Relaxed point defects in ZnCdSeS (Pca21)

Each is one defect in a periodic cell, named by the atoms that it adds and removes. Nearby atoms may have rearranged, and its site needn't be the most stable one. Unless it was free, the lattice is the bulk crystal's, which may come from another functional.

Cd in place of one S atom (Cd13S11Se12Zn12, charge +1, atomic moments summing to 0.5 μB), relaxed in r2SCAN+rVV10:
48
Lattice="-7.0255 0 6.6391 0 -8.1048 6.6391 7.0255 8.1048 6.6391" pbc="T T T"
Se 0.693 0.773 2.334
Zn -0.574 -1.075 3.285
Se -4.18 0.919 5.689
Se 2.836 0.933 5.707
Se -0.675 -0.901 5.753
S -0.472 2.982 5.844
S -0.521 -5.199 5.934
S 3.026 5.138 5.92
Cd 0.644 -3.056 6.353
Zn -2.986 -1.018 6.556
Zn 0.573 1.051 6.569
Cd 4.136 2.984 6.728
Se -2.929 -0.903 9.003
Se 4.146 -0.922 9.034
Se 0.714 1.05 9.002
Se 4.192 7.173 9.033
S -3.006 -5.146 9.228
S -2.923 2.864 9.2
S 3.992 2.96 9.249
S 0.479 5.189 9.174
S -6.534 -3.014 9.282
Cd 0.452 -2.845 9.299
Zn -4.055 -7.107 9.889
Zn -0.72 -0.644 9.928
Zn -4.112 1.015 9.913
Zn 2.962 1.021 9.947
Cd -0.607 -5.358 9.976
Cd -4.107 -3.007 10.025
Cd 6.386 2.949 10.022
Cd 2.874 5.114 10.003
Cd 3.195 -3.116 10.072
Cd -0.539 3.071 10.068
Se -0.705 -0.869 12.352
Se 2.824 0.896 12.371
S 3.017 5.137 12.536
S -3.939 -2.974 12.569
S -0.484 2.984 12.582
Zn -6.459 -7.154 13.174
Zn -2.972 -0.98 13.228
Zn 4.088 -1.009 13.224
Zn 0.551 1.029 13.246
Cd -2.859 -5.152 13.317
Cd 0.601 -2.969 13.291
Cd 4.084 2.988 13.333
Cd 0.629 5.122 13.381
Se 0.686 0.918 15.677
Zn -0.563 -0.989 16.514
Se -0.678 -0.954 18.96

Cd in place of one S atom (Cd13S11Se12Zn12, charge +3, atomic moments summing to 0.5 μB), relaxed in r2SCAN+rVV10:
48
Lattice="-7.0255 0 6.6391 0 -8.1048 6.6391 7.0255 8.1048 6.6391" pbc="T T T"
Se 0.714 0.848 2.329
Zn -0.602 -1.038 3.196
Se -0.713 -0.802 5.671
Se -4.187 0.923 5.684
Se 2.873 0.945 5.689
S 2.935 5.16 5.839
S -0.52 -5.166 5.923
S -0.398 3.094 5.864
Cd 0.595 -2.98 6.085
Zn 0.608 1.05 6.512
Zn -2.977 -0.99 6.551
Cd 4.115 3.018 6.721
Se -2.893 -0.952 9.008
Se 4.227 -0.831 8.984
Se 0.732 0.912 8.961
Se 4.146 7.155 9.002
S -3.098 -5.166 9.214
S -2.939 2.857 9.165
S 3.948 2.989 9.224
S -6.551 -2.999 9.292
S 0.467 5.142 9.5
Zn -4.105 -7.148 9.884
Cd 3.398 -3.031 9.949
Zn -4.085 0.989 9.907
Zn 2.977 1.043 9.942
Cd -0.832 -5.551 10.028
Cd -4.132 -3.019 10.033
Zn -0.805 -0.535 9.988
Cd 6.345 2.95 10
Cd -0.569 2.918 10.093
Cd 2.946 5.122 10.132
Cd 0.565 -2.983 10.792
Se 2.824 0.921 12.347
Se -0.634 -0.967 12.383
S -3.958 -2.97 12.581
S -0.514 2.952 12.596
S 3.019 5.154 12.632
Zn -6.463 -7.111 13.161
Zn -2.992 -0.991 13.194
Zn 4.045 -0.982 13.209
Cd -2.871 -5.147 13.272
Zn 0.601 1.059 13.263
Cd 4.104 2.996 13.323
Cd 0.607 5.104 13.381
Cd 0.703 -2.969 13.753
Se 0.654 0.908 15.677
Zn -0.557 -0.946 16.625
Se -0.702 -0.938 19.036

Cd in place of one S atom (Cd13S11Se12Zn12, charge -1, atomic moments summing to 0.5 μB), relaxed in r2SCAN+rVV10:
48
Lattice="-7.0255 0 6.6391 0 -8.1048 6.6391 7.0255 8.1048 6.6391" pbc="T T T"
Se 0.643 0.805 2.363
Zn -0.544 -1.069 3.394
S -0.49 3.037 5.517
Se -4.128 0.943 5.74
Se 2.812 0.94 5.659
S -0.597 -5.347 5.8
Se -0.583 -1.036 5.83
S 3.247 5.075 6.206
Zn 0.481 1.114 6.402
Zn -2.903 -1.02 6.562
Cd 4.231 2.839 6.782
Cd 0.318 -3.335 7.14
Se 0.673 1.1 8.879
Se -2.977 -0.923 9.029
Se 4.216 -0.904 9.02
S 0.503 5.193 9.048
S -2.892 2.921 9.145
Se 4.235 7.239 9.098
S -3.13 -5.106 9.193
S -6.583 -3.003 9.236
Cd -0.566 -4.984 9.342
S 3.95 2.911 9.285
Cd 0.723 -2.598 9.814
Zn -4.103 1.079 9.843
Zn -4.041 -7.064 9.948
Zn -0.756 -0.581 9.901
Zn 2.901 0.94 9.895
Cd 2.884 5.135 9.922
Cd 6.377 2.934 9.956
Cd -0.528 3.105 10.024
Cd -4.204 -2.999 10.151
Cd 3.257 -3.075 10.284
Se 2.801 0.789 12.337
Se -0.616 7.102 12.283
Se -0.832 -0.884 12.393
S -0.417 2.94 12.545
S 3.055 5.141 12.475
S -4.252 -2.988 12.68
Cd 0.695 -3.004 13.091
Zn -6.437 -7.191 13.189
Cd -2.792 -4.998 13.223
Zn -3.115 -1.054 13.238
Zn 0.539 0.938 13.224
Zn 4.195 -0.998 13.293
Cd 4.034 2.926 13.285
Cd 0.685 5.09 13.366
Se 0.727 0.917 15.65
Zn -0.517 -0.99 16.456

Cd in place of one S atom (Cd13S11Se12Zn12, charge -3, atomic moments summing to 0.5 μB), relaxed in r2SCAN+rVV10:
48
Lattice="-7.0255 0 6.6391 0 -8.1048 6.6391 7.0255 8.1048 6.6391" pbc="T T T"
Se 0.539 0.916 2.439
Zn -0.6 -1.048 3.301
S -0.198 -5.164 5.747
Se -0.564 -1.033 5.74
S 3.088 5.179 5.737
Se -4.174 0.82 5.841
Se 2.832 0.927 5.787
S -0.49 2.848 6.216
Zn -2.845 -1.054 6.647
Zn 0.574 0.891 6.726
Cd 4.066 3.105 6.709
Cd 1.076 -3.082 6.783
Cd -2.022 -4.273 7.346
Cd -0.277 -3.04 9.095
Se 4.12 -0.91 9.133
Se -2.906 -0.772 9.111
S 0.478 5.124 9.111
Se 4.128 7.067 9.087
Se 0.706 0.988 9.184
S 3.978 2.937 9.245
S -6.498 -2.961 9.25
S -3.062 2.985 9.348
S -3.316 -5.403 9.351
Cd 2.457 -2.996 9.422
Cd -4.016 -3.042 9.925
Cd 6.406 2.969 9.939
Zn -4.213 1.083 9.96
Zn 2.978 1.007 10.127
Cd -0.62 3.121 10.085
Cd 2.775 5.02 10.089
Zn -0.653 -0.739 10.199
Cd -0.958 -5.361 10.342
Cd 0.583 -3.08 11.78
S -3.613 -2.924 12.414
Se -0.704 7.136 12.412
Se 3.076 1.172 12.54
Se -0.578 -0.761 12.608
S -0.473 2.976 12.645
S 3.131 5.084 12.634
Zn 3.946 -0.991 13.225
Zn -6.503 -7.151 13.251
Zn -2.871 -0.921 13.34
Zn 0.795 1.11 13.286
Cd 0.693 5.115 13.356
Cd -2.923 -5.157 13.465
Se 0.556 0.795 15.721
Zn -0.614 -1.181 16.588
Zn 2.761 0.77 16.671

Cd in place of one Se atom (Cd13S12Se11Zn12, charge +4), relaxed in r2SCAN+rVV10:
48
Lattice="-7.0255 0 6.6391 0 -8.1048 6.6391 7.0255 8.1048 6.6391" pbc="T T T"
Zn -0.864 -1.414 3.438
Se -0.516 -0.925 5.708
S -0.545 -4.974 5.775
Se 2.847 0.858 5.802
Se -4.129 0.955 5.8
S -0.466 2.982 6.008
S 3.044 5.164 5.986
Zn -2.711 -1.042 6.515
Zn 0.592 1.061 6.612
Cd 0.731 -3.022 6.75
Cd 4.026 2.995 6.773
Cd -5.343 -0.914 7.573
S -6.465 -2.828 9.048
Se -2.952 -0.92 9.024
Se 0.641 0.945 9.032
Se 4.16 -0.871 9.112
Se 4.145 7.257 9.054
S -3.06 -5.132 9.218
S 0.492 -2.937 9.233
S -3.11 3.042 9.299
S 3.918 3.022 9.277
S 0.443 5.171 9.317
Cd 6.325 3.068 9.845
Zn -4.086 -7.051 9.929
Zn 2.92 1.047 9.934
Zn -0.412 -0.973 9.988
Cd -0.658 3.012 9.973
Cd 2.842 5.164 10.018
Cd 2.873 -2.9 10.136
Cd -4.144 -3.053 10.156
Zn -3.561 1.075 10.201
Cd -0.887 -4.677 10.283
Zn -6.534 -6.924 12.309
Se -0.678 -0.97 12.386
Se 2.837 0.928 12.376
S -0.643 2.729 12.506
Se -0.631 7.17 12.474
S -3.933 -2.971 12.615
S 3.025 5.202 12.595
Cd 0.531 4.752 13.007
Zn 0.58 0.917 13.249
Zn -2.912 -1.028 13.33
Zn 4.026 -0.981 13.251
Cd 4.115 2.98 13.323
Cd 0.662 -2.966 13.437
Cd -2.841 -5.056 13.469
Se 0.658 0.952 15.739
Zn -0.602 -0.993 16.541

Cd in place of one Se atom (Cd13S12Se11Zn12, charge -2), relaxed in r2SCAN+rVV10:
48
Lattice="-7.0255 0 6.6391 0 -8.1048 6.6391 7.0255 8.1048 6.6391" pbc="T T T"
Cd 0.459 1.14 2.076
Zn 0.389 -0.935 3.646
Se -4.133 0.907 5.487
S -0.452 -5.073 5.656
Se -0.65 -0.906 5.861
Se 2.841 0.976 5.933
S 3.011 5.202 5.907
S -0.637 3.011 6.3
Zn -3.003 -0.971 6.559
Zn 0.529 1.043 6.749
Cd 4.181 3.094 6.69
Cd 0.598 -3.047 6.777
Se 4.111 -0.982 9.038
Se -2.834 -0.888 9.01
Se 4.504 7.258 8.999
S -6.533 -2.962 9.103
S -2.994 -5.107 9.154
Se 0.667 0.983 9.178
S 3.959 2.989 9.211
S 0.546 5.102 9.248
S 0.393 -2.968 9.292
S -3.324 2.72 9.362
Zn -3.948 -7.119 9.685
Cd 6.419 3.01 9.799
Cd -4.113 -3.03 9.928
Zn -0.563 -0.986 9.875
Zn 2.983 1.018 9.933
Cd -0.847 3.029 9.91
Cd 3.031 5.289 9.917
Cd 2.807 -3.107 9.998
Zn -4.552 0.429 10.234
Cd -0.552 -5.241 10.387
Se -0.709 -0.901 12.349
Se 2.88 0.957 12.369
S -4.025 -2.978 12.515
S -0.473 3.028 12.475
S 3.067 5.163 12.464
Zn -6.446 -7.125 12.938
Zn 0.552 1.051 13.139
Zn -2.995 -1.036 13.246
Zn 4.127 -0.975 13.247
Cd 0.653 5.221 13.224
Cd 4.26 3.046 13.298
Cd 0.615 -2.951 13.36
Cd -3.119 -5.177 13.49
Se 0.698 0.874 15.572
Zn -0.579 -1.058 16.375
Se -0.722 -0.942 18.771

Cd in place of one Se atom (Cd13S12Se11Zn12, charge +3, atomic moments summing to 0.5 μB), relaxed in r2SCAN+rVV10:
48
Lattice="-7.0255 0 6.6391 0 -8.1048 6.6391 7.0255 8.1048 6.6391" pbc="T T T"
Zn -0.874 -1.384 3.444
Se -0.632 -0.917 5.738
Se -4.136 0.924 5.76
Se 2.843 0.873 5.769
S -0.508 -5.045 5.867
S -0.464 2.987 5.948
S 3.046 5.13 5.946
Zn -2.894 -1.061 6.541
Zn 0.566 1.043 6.574
Cd 0.698 -2.981 6.706
Cd 4.113 2.987 6.736
Cd -5.626 -0.379 8.29
Se -2.891 -0.975 9.027
Se 0.648 0.952 9.002
Se 4.144 7.223 9
S -6.505 -2.908 9.142
Se 4.178 -0.893 9.063
S -3.053 -5.18 9.187
S 0.523 -2.934 9.211
S 3.964 2.983 9.246
S -3.057 2.999 9.256
S 0.468 5.161 9.251
Zn -4.094 -7.102 9.916
Zn -0.434 -0.971 9.938
Zn 2.93 1.025 9.897
Cd -0.614 3.024 10.006
Cd 6.352 2.975 9.953
Cd 2.86 5.121 9.996
Cd -4.136 -3.095 10.112
Cd 2.917 -2.941 10.091
Zn -3.618 1.038 10.138
Cd -0.859 -4.715 10.2
Se -0.665 -0.926 12.347
Se 2.833 0.908 12.336
Se -0.664 7.155 12.377
S -0.538 2.881 12.53
S 3.04 5.147 12.539
S -3.945 -2.972 12.586
Zn -6.513 -7.008 12.667
Zn 4.041 -1.004 13.181
Zn 0.578 0.987 13.217
Cd 0.615 4.96 13.17
Zn -2.904 -1.028 13.279
Cd 4.101 2.967 13.281
Cd -2.852 -5.088 13.403
Cd 0.658 -2.954 13.377
Se 0.674 0.937 15.681
Zn -0.567 -0.995 16.502

Cd in place of one Se atom (Cd13S12Se11Zn12, charge -1, atomic moments summing to 0.5 μB), relaxed in r2SCAN+rVV10:
48
Lattice="-7.0255 0 6.6391 0 -8.1048 6.6391 7.0255 8.1048 6.6391" pbc="T T T"
Cd 0.485 1.08 2.111
Zn 0.511 -0.986 3.678
Se -4.161 0.938 5.583
S -0.503 -5.011 5.717
Se -0.646 -0.898 5.816
Se 2.858 0.964 5.897
S 3.019 5.187 5.933
S -0.579 2.984 6.042
Zn -3.003 -0.991 6.531
Zn 0.54 1.047 6.686
Cd 4.172 3.074 6.724
Cd 0.634 -2.997 6.779
Se -2.775 -0.952 8.98
Se 4.454 7.246 9.038
S -3.097 -5.137 9.136
S -6.521 -2.979 9.13
Se 4.123 -0.992 9.052
Se 0.657 1.005 9.12
S 3.955 2.972 9.239
S 0.482 5.09 9.233
S 0.469 -2.935 9.291
S -3.283 2.691 9.333
Zn -3.999 -7.166 9.763
Cd 6.404 3.005 9.845
Zn -0.519 -0.959 9.897
Zn 2.96 0.996 9.915
Cd 2.972 5.256 9.89
Cd 2.881 -3.133 10.035
Cd -4.104 -3.019 9.966
Cd -0.826 3.004 9.991
Cd -0.714 -5.08 10.12
Zn -4.407 0.44 10.172
Se -0.692 -0.894 12.353
Se 2.846 0.934 12.355
S 3.032 5.172 12.444
S -3.996 -2.98 12.533
S -0.474 3.023 12.528
Zn -6.505 -7.016 12.881
Zn 0.551 1.046 13.192
Cd 0.64 5.217 13.244
Cd 0.599 -2.984 13.337
Zn -2.971 -1.031 13.255
Zn 4.076 -0.97 13.295
Cd 4.165 3.04 13.268
Cd -2.992 -5.148 13.475
Se 0.676 0.873 15.627
Zn -0.585 -1.055 16.443
Se -0.731 -0.9 18.862

Zn in place of one S atom (Cd12S11Se12Zn13, charge +2), relaxed in r2SCAN+rVV10:
48
Lattice="-7.0255 0 6.6391 0 -8.1048 6.6391 7.0255 8.1048 6.6391" pbc="T T T"
Se 0.683 0.874 2.362
Zn -0.59 -1.018 3.241
Se -0.7 -0.828 5.713
Se -4.173 0.93 5.696
Se 2.877 0.92 5.701
S -0.511 -5.176 5.925
S -0.433 3.053 5.886
S 3.013 5.137 5.89
Cd 0.622 -2.999 6.118
Zn -2.982 -1.006 6.546
Zn 0.604 1.06 6.521
Cd 4.136 2.996 6.729
Se -2.898 -0.937 9.005
Se 4.169 -0.93 9.03
Se 0.724 0.961 8.975
Se 4.166 7.158 9.037
S -3.007 -5.162 9.22
S -2.991 2.913 9.213
S 3.972 2.961 9.244
S -6.538 -2.988 9.304
S 0.473 5.143 9.381
Zn -4.065 -7.117 9.894
Zn -4.096 1.007 9.906
Zn 2.988 1.006 9.941
Cd -0.643 -5.271 9.98
Cd 2.995 -3.056 9.96
Cd -4.1 -3.041 10.013
Zn -0.787 -0.538 9.965
Cd 6.374 2.94 9.996
Cd -0.606 2.979 10.088
Cd 2.917 5.103 10.092
Zn 0.41 -2.838 10.639
Se -0.643 -0.977 12.368
Se 2.842 0.891 12.36
Se -0.677 7.174 12.391
S -3.937 -2.983 12.564
S -0.484 2.936 12.599
S 3.017 5.138 12.605
Zn -6.442 -7.114 13.194
Zn -2.979 -1.006 13.236
Zn 4.074 -1.017 13.236
Cd -2.856 -5.151 13.328
Zn 0.602 1.02 13.268
Cd 4.103 2.982 13.325
Cd 0.608 5.102 13.388
Cd 0.728 -3.025 13.591
Se 0.672 0.886 15.691
Zn -0.581 -0.991 16.601

Zn in place of one S atom (Cd12S11Se12Zn13, charge +4), relaxed in r2SCAN+rVV10:
48
Lattice="-7.0255 0 6.6391 0 -8.1048 6.6391 7.0255 8.1048 6.6391" pbc="T T T"
Se 0.644 0.951 2.267
Zn -0.591 -0.973 3.133
Se -0.776 -0.847 5.603
Se 2.845 1.02 5.682
S -0.566 -5.154 5.826
S -0.412 3.154 5.905
Cd 0.59 -2.996 6.021
S 2.815 5.136 5.955
Zn 0.505 0.945 6.426
Zn -3.056 -0.931 6.461
Cd 4.427 3.025 6.537
Cd 1.741 3.168 7.703
Se -2.979 -0.879 8.919
Se 0.714 0.865 8.943
S 0.47 5.173 8.905
Se 4.163 -0.897 8.974
Se 4.159 7.262 8.954
S 3.902 3.004 9.119
S -3.082 -5.088 9.167
S -6.572 -2.947 9.223
S -3.022 2.941 9.189
Zn -4.136 -7.047 9.817
Zn -4.169 1.043 9.855
Cd -0.614 3.046 9.934
Cd 6.403 2.992 9.934
Cd -4.145 -2.968 9.987
Zn -0.957 -0.487 10.003
Zn 3.017 0.99 9.958
Cd 2.884 5.277 10.011
Cd -0.862 -5.494 10.12
Cd 3.319 -3.004 10.157
Se -4.221 -7.095 12.26
Se -0.717 -0.862 12.324
Se 2.858 0.928 12.327
S -0.294 3.039 12.413
S -3.977 -2.921 12.521
S 3.016 5.187 12.487
Zn -6.514 -7.104 13.072
Zn 0.468 -2.764 13.107
Zn -3.024 -0.96 13.188
Zn 4.034 -1.006 13.185
Zn 0.608 1.041 13.162
Cd -2.914 -5.079 13.301
Cd 4.083 3.045 13.282
Cd 0.663 5.222 13.348
Se 0.626 0.94 15.578
Zn -0.573 -0.938 16.463
Se -0.728 -0.959 18.889

Zn in place of one S atom (Cd12S11Se12Zn13, charge -2), relaxed in r2SCAN+rVV10:
48
Lattice="-7.0255 0 6.6391 0 -8.1048 6.6391 7.0255 8.1048 6.6391" pbc="T T T"
Se 0.656 0.794 2.403
Zn -0.549 -1.066 3.388
Se 2.837 0.903 5.696
Se -4.18 0.985 5.741
S -0.562 3.02 5.673
Se -0.648 -0.973 5.815
S -0.532 -5.174 5.939
S 3.315 5.038 6.335
Zn 0.506 1.122 6.445
Zn -2.987 -1 6.535
Cd 4.277 2.774 6.838
Cd 0.174 -3.069 7.454
Se 0.719 1.194 8.899
Se -3.012 -0.927 9.001
Se 4.16 -1.035 9.084
S 0.497 5.214 9.055
Se 4.207 7.255 9.141
S -2.924 2.931 9.231
S -3.045 -5.088 9.254
S -6.572 -3.008 9.259
Zn -0.622 -0.776 9.426
S 4.01 2.86 9.351
Cd -0.388 -4.939 9.593
Zn -4.07 -7.014 9.942
Zn 2.931 0.882 9.917
Zn -4.087 1.05 9.882
Cd 2.882 5.089 9.894
Zn 0.687 -2.576 9.981
Cd -0.55 3.138 10.047
Cd 6.427 2.943 10.087
Cd -4.185 -3.01 10.21
Cd 3.004 -3.197 10.417
Se -0.807 -0.948 12.257
Se -0.608 7.16 12.33
Se 2.82 0.807 12.38
S 3.034 5.123 12.465
S -0.388 2.919 12.567
S -4.315 -2.961 12.74
Cd 0.737 -2.997 13.043
Zn -6.467 -7.098 13.247
Zn 0.511 0.857 13.2
Cd -2.882 -4.969 13.32
Zn -3.026 -1.114 13.267
Zn 4.196 -0.99 13.332
Cd 4.073 2.948 13.35
Cd 0.67 5.099 13.384
Se 0.687 0.917 15.654
Zn -0.558 -0.996 16.489

Zn in place of one S atom (Cd12S11Se12Zn13, charge -4), relaxed in r2SCAN+rVV10:
48
Lattice="-7.0255 0 6.6391 0 -8.1048 6.6391 7.0255 8.1048 6.6391" pbc="T T T"
Se 0.574 0.846 2.407
Zn -0.551 -1.078 3.316
Se -0.583 -1.008 5.73
Se -4.163 0.89 5.787
Se 2.84 0.936 5.752
S -0.342 -5.139 5.859
S 3.223 5.113 5.881
S -0.534 2.843 6.07
Zn -2.847 -1.014 6.638
Zn 0.563 0.95 6.675
Cd -2.655 -5.039 6.833
Cd 4.151 3.022 6.765
Cd 0.917 -3.03 6.947
Zn -0.289 -3 9.133
Se 4.148 -0.927 9.07
Se -2.856 -0.687 9.054
Se 0.743 1.109 9.127
S 0.479 5.157 9.072
Se 4.166 7.121 9.118
S -3.316 -5.325 9.241
S -6.433 -2.974 9.259
S -3.065 3.045 9.328
S 4.05 2.962 9.315
Cd 2.337 -2.965 9.452
Cd -3.873 -2.945 9.886
Zn -4.185 1.122 9.911
Zn -4.226 -7.251 9.994
Zn -0.44 -0.849 9.97
Zn 3.009 0.993 9.986
Cd 6.488 2.994 10.013
Cd -0.651 3.158 10.05
Cd 2.769 5.057 10.016
Cd -0.809 -5.207 10.083
Cd 0.7 -3.116 11.688
S -3.789 -2.922 12.4
Se 2.98 0.971 12.449
Se -0.646 7.177 12.382
Se -0.607 -0.803 12.472
S -0.411 2.971 12.614
S 3.105 5.132 12.578
Zn -6.458 -7.112 13.251
Zn 4.075 -1.083 13.295
Zn -2.87 -0.959 13.26
Zn 0.683 1.037 13.277
Cd 0.68 5.129 13.37
Cd -2.894 -5.077 13.454
Se 0.576 0.825 15.717
Zn -0.609 -1.152 16.551

Zn in place of one S atom (Cd12S11Se12Zn13, charge +3, atomic moments summing to 0.5 μB), loosely relaxed in r2SCAN+rVV10:
48
Lattice="-7.0255 0 6.6391 0 -8.1048 6.6391 7.0255 8.1048 6.6391" pbc="T T T"
Se 0.666 0.941 2.288
Zn -0.598 -0.975 3.141
Se -0.76 -0.806 5.609
Se -4.215 0.996 5.623
Se 2.878 0.998 5.643
S -0.427 3.164 5.831
S -0.538 -5.119 5.909
S 2.8 5.139 5.918
Cd 0.579 -2.938 6.137
Zn 0.54 1.015 6.408
Zn -3.037 -0.941 6.482
Cd 4.367 3.04 6.549
Cd 1.742 3.146 7.809
Se -2.933 -0.904 8.936
Se 0.684 0.783 8.933
S 0.417 5.221 8.947
Se 4.154 7.257 8.941
Se 4.152 -0.872 8.957
S -3.108 -5.084 9.143
S -6.57 -2.936 9.221
S -3.029 2.97 9.158
S 3.997 3.019 9.179
Zn -4.134 -7.05 9.812
Zn -4.121 1.046 9.837
Zn 2.999 1.02 9.925
Cd -0.614 3.008 9.902
Cd -0.832 -5.392 10.032
Cd -4.155 -2.961 9.992
Zn -0.824 -0.748 9.98
Cd 6.433 3.003 10.01
Cd 2.852 5.27 9.987
Cd 3.194 -2.97 10.087
Se 2.842 0.937 12.308
Se -0.698 -0.91 12.351
S -0.343 3.031 12.4
S -3.995 -2.93 12.531
S 3 5.202 12.475
Zn -6.497 -7.097 13.111
Zn 0.477 -2.816 13.141
Zn -3.017 -0.972 13.17
Zn 4.008 -1.02 13.162
Zn 0.59 1.051 13.161
Cd -2.883 -5.087 13.268
Cd 4.069 3.054 13.255
Cd 0.637 5.213 13.335
Se 0.627 0.959 15.59
Zn -0.59 -0.931 16.47
Se -0.734 -0.927 18.905

Zn in place of one S atom (Cd12S11Se12Zn13, charge -1, atomic moments summing to 0.5 μB), relaxed in r2SCAN+rVV10:
48
Lattice="-7.0255 0 6.6391 0 -8.1048 6.6391 7.0255 8.1048 6.6391" pbc="T T T"
Se 0.629 0.902 2.425
Zn -0.556 -1.024 3.367
Se 2.856 0.912 5.701
Se -4.178 1.013 5.744
S -0.52 3.035 5.697
Se -0.653 -0.959 5.804
S -0.529 -5.132 5.973
S 3.354 5.041 6.295
Zn -2.993 -0.978 6.511
Zn 0.525 1.099 6.451
Cd 4.305 2.783 6.842
Cd 0.115 -3.024 7.446
Se 0.708 1.002 8.919
Se 4.231 -1.012 9.022
Se -3.084 -0.931 8.991
S 0.514 5.161 9.075
Se 4.201 7.269 9.132
S -3.121 -5.064 9.222
S -6.608 -2.98 9.244
S -2.904 2.941 9.222
S 4.001 2.849 9.351
Zn -0.764 -0.83 9.564
Cd -0.588 -4.944 9.675
Zn -4.084 -7.021 9.945
Zn 2.965 0.853 9.916
Zn -4.095 1.091 9.892
Cd 2.906 5.092 9.904
Zn 0.735 -2.647 10.027
Cd -0.511 3.041 10.015
Cd 6.421 2.959 10.098
Cd -4.252 -3.003 10.231
Cd 3.117 -3.114 10.37
Se -0.76 -0.998 12.21
Se -0.584 7.183 12.331
Se 2.838 0.788 12.369
S -0.373 2.904 12.542
S 3.032 5.142 12.466
S -4.329 -2.96 12.755
Cd 0.804 -3.011 13.111
Zn -3.026 -1.118 13.211
Zn 0.536 0.863 13.179
Zn -6.463 -7.071 13.254
Cd -2.871 -4.955 13.318
Zn 4.225 -0.991 13.33
Cd 4.05 2.954 13.305
Cd 0.664 5.094 13.366
Se 0.68 0.919 15.644
Zn -0.514 -1.021 16.496

Zn in place of one S atom (Cd12S11Se12Zn13, charge -3, atomic moments summing to 0.5 μB), relaxed in r2SCAN+rVV10:
48
Lattice="-7.0255 0 6.6391 0 -8.1048 6.6391 7.0255 8.1048 6.6391" pbc="T T T"
Se 0.644 0.778 2.401
Zn -0.558 -1.103 3.314
Se -0.581 -1.095 5.746
Se 2.814 0.92 5.741
Se -4.168 0.859 5.776
S 3.099 5.128 5.765
S -0.365 -5.134 5.911
S -0.569 2.766 6.048
Zn -2.851 -1.037 6.641
Zn 0.536 0.884 6.659
Cd 4.083 3.04 6.705
Cd -2.733 -5.081 6.753
Cd 0.979 -3.069 7.003
S 0.462 5.178 9.03
Se -2.74 -0.812 9.072
Se 4.184 -0.823 9.054
Se 0.72 1.135 9.101
Se 4.172 7.124 9.057
S -3.202 -5.279 9.219
S -6.463 -3.003 9.245
Zn -0.02 -3.005 9.277
S -3.092 3.016 9.326
S 4.035 3.023 9.262
Cd 2.536 -2.86 9.569
Cd -3.97 -2.97 9.913
Zn -4.109 1.02 9.907
Zn 2.98 1.079 9.947
Zn -4.143 -7.207 9.97
Cd -0.708 -5.242 10.042
Cd -0.662 3.186 10.028
Cd 2.743 5.1 10.012
Zn -0.327 -0.828 10.069
Cd 6.441 2.997 10.063
Cd 0.547 -3.114 11.873
S -3.778 -2.945 12.422
Se 2.904 0.969 12.41
Se -0.637 -0.754 12.532
S -0.478 3.003 12.592
S 3.067 5.133 12.568
Zn -6.471 -7.13 13.244
Zn 4.017 -1.074 13.222
Zn -2.908 -0.954 13.25
Zn 0.631 1.104 13.32
Cd 0.646 5.14 13.359
Cd -2.917 -5.122 13.451
Se 0.627 0.886 15.749
Zn -0.569 -1.107 16.524
Se -0.692 -0.931 18.993

Zn in place of one Se atom (Cd12S12Se11Zn13, charge +2), loosely relaxed in r2SCAN+rVV10:
48
Lattice="-7.0255 0 6.6391 0 -8.1048 6.6391 7.0255 8.1048 6.6391" pbc="T T T"
Zn 0.905 0.491 2.251
Zn -0.801 -1.314 3.399
Se -0.65 -0.922 5.729
Se -4.141 0.921 5.743
Se 2.848 0.876 5.726
S -0.473 -5.122 5.946
S -0.448 2.948 5.891
S 3.043 5.09 5.925
Zn -2.945 -1.052 6.554
Zn 0.582 1.015 6.58
Cd 0.701 -2.989 6.668
Cd 4.147 2.96 6.732
Se -2.833 -0.976 9.009
Se 4.195 -0.916 9.017
Se 0.678 0.925 9.007
Se 4.157 7.214 8.998
S -3.035 -5.177 9.179
S -6.549 -2.968 9.183
S 0.561 -2.974 9.189
S -3.047 2.959 9.227
S 3.996 2.954 9.25
S 0.475 5.138 9.219
Zn -4.08 -7.098 9.912
Zn -0.467 -1.011 9.89
Zn 2.967 0.998 9.909
Cd -4.156 -3.04 10.011
Zn -3.721 0.991 10.046
Cd -0.604 2.999 10.008
Cd 6.39 2.96 10.015
Cd 2.873 5.097 9.983
Cd -0.764 -4.866 10.092
Cd 2.949 -2.966 10.057
Se -0.646 -0.932 12.327
Se 2.842 0.888 12.341
Se -0.682 7.132 12.35
S -3.944 -2.995 12.518
S -0.501 2.925 12.533
S 3.048 5.128 12.517
Zn -6.485 -7.103 12.851
Zn -2.913 -1.052 13.212
Zn 4.037 -1.046 13.174
Zn 0.573 1.005 13.21
Cd 0.647 -2.981 13.339
Cd 4.113 2.964 13.277
Cd 0.642 5.036 13.258
Cd -2.843 -5.103 13.362
Se 0.683 0.924 15.671
Zn -0.548 -1.007 16.5
